Relaxed structures: In0.25Ga0.75As0.3125Sb0.6875/AlSb on InAs(001)

Each layer is strained to the substrate's lattice, and an alloy is one quasirandom cell.

A superlattice of the two layers (Al24As6Ga17In7Sb42), relaxed in r2SCAN:
96
Lattice="8.6069 0 0 0 8.6069 0 0 0 36.8956" pbc="T T T"
Ga 0.04 4.296 0.638
Ga 4.354 0.007 0.724
In 8.55 0.01 0.714
Ga 4.294 4.298 0.659
As 6.36 0.007 2.144
Sb 6.478 4.297 2.117
Sb 2.159 4.285 2.227
Sb 2.233 0.017 2.306
In 6.461 6.554 3.747
In 6.445 2.053 3.77
Ga 2.177 2.168 3.828
Ga 2.16 6.437 3.752
Sb 0.093 2.113 5.424
Sb 0.117 6.488 5.383
Sb 4.202 6.478 5.354
Sb 4.228 2.126 5.451
Ga 4.276 4.347 6.849
Ga 0.052 4.316 6.882
Ga 0.168 8.587 6.994
Ga 4.17 8.557 6.965
Sb 6.439 4.4 8.312
Sb 6.456 8.498 8.332
Sb 2.194 4.308 8.435
As 2.186 8.581 8.466
Ga 2.262 2.047 9.847
In 6.335 2.153 9.911
Ga 2.177 6.536 9.906
Ga 6.434 6.441 9.96
As 0.02 6.414 11.226
Sb 0.112 2.204 11.326
As 4.28 6.484 11.307
As 4.177 2.111 11.402
Ga 4.22 4.327 12.636
Ga 0.082 4.437 12.692
Ga 4.3 8.573 12.749
In 8.555 8.489 12.841
Sb 6.44 4.326 14.046
As 6.307 8.584 14.176
Sb 2.167 4.355 14.316
Sb 2.243 8.569 14.417
In 6.427 2.094 15.711
Ga 2.168 2.178 15.842
In 6.387 6.509 15.763
Ga 2.193 6.436 15.932
Sb 0.049 2.142 17.394
Sb 4.243 2.167 17.445
Sb 0.034 6.468 17.419
Sb 4.248 6.447 17.529
Al 8.602 4.299 18.942
Al 0.02 0.008 18.966
Al 4.27 0.025 19.002
Al 4.292 4.284 19.023
Sb 6.458 0.013 20.504
Sb 2.123 4.298 20.537
Sb 6.469 4.296 20.524
Sb 2.135 0.01 20.561
Al 6.46 2.149 22.077
Al 2.135 2.161 22.101
Al 2.14 6.451 22.085
Al 6.455 6.463 22.057
Sb 4.304 2.156 23.624
Sb 8.594 2.155 23.643
Sb 4.305 6.456 23.616
Sb 8.594 6.457 23.626
Al 4.302 0 25.169
Al 4.304 4.308 25.174
Al 8.598 4.31 25.181
Al 8.6 8.605 25.177
Sb 2.147 0 26.716
Sb 6.452 0.001 26.723
Sb 2.149 4.307 26.721
Sb 6.45 4.308 26.729
Al 2.145 2.15 28.266
Al 6.458 2.152 28.271
Al 2.147 6.461 28.269
Al 6.456 6.459 28.274
Sb 4.301 2.144 29.806
Sb -0.001 2.155 29.827
Sb 0 6.456 29.826
Sb 4.3 6.466 29.809
Al 4.298 4.305 31.333
Al 4.311 0.002 31.368
Al 8.602 0.001 31.376
Al 0.005 4.307 31.381
Sb 2.158 0 32.911
Sb 2.177 4.307 32.912
Sb 6.43 4.308 32.892
Sb 6.453 8.605 32.934
Al 2.182 2.15 34.455
Al 6.436 2.173 34.455
Al 6.437 6.437 34.47
Al 2.181 6.46 34.464
Sb 0.007 2.223 35.941
Sb 4.309 2.137 36.042
Sb 0.01 6.389 35.961
Sb 4.306 6.471 36.055
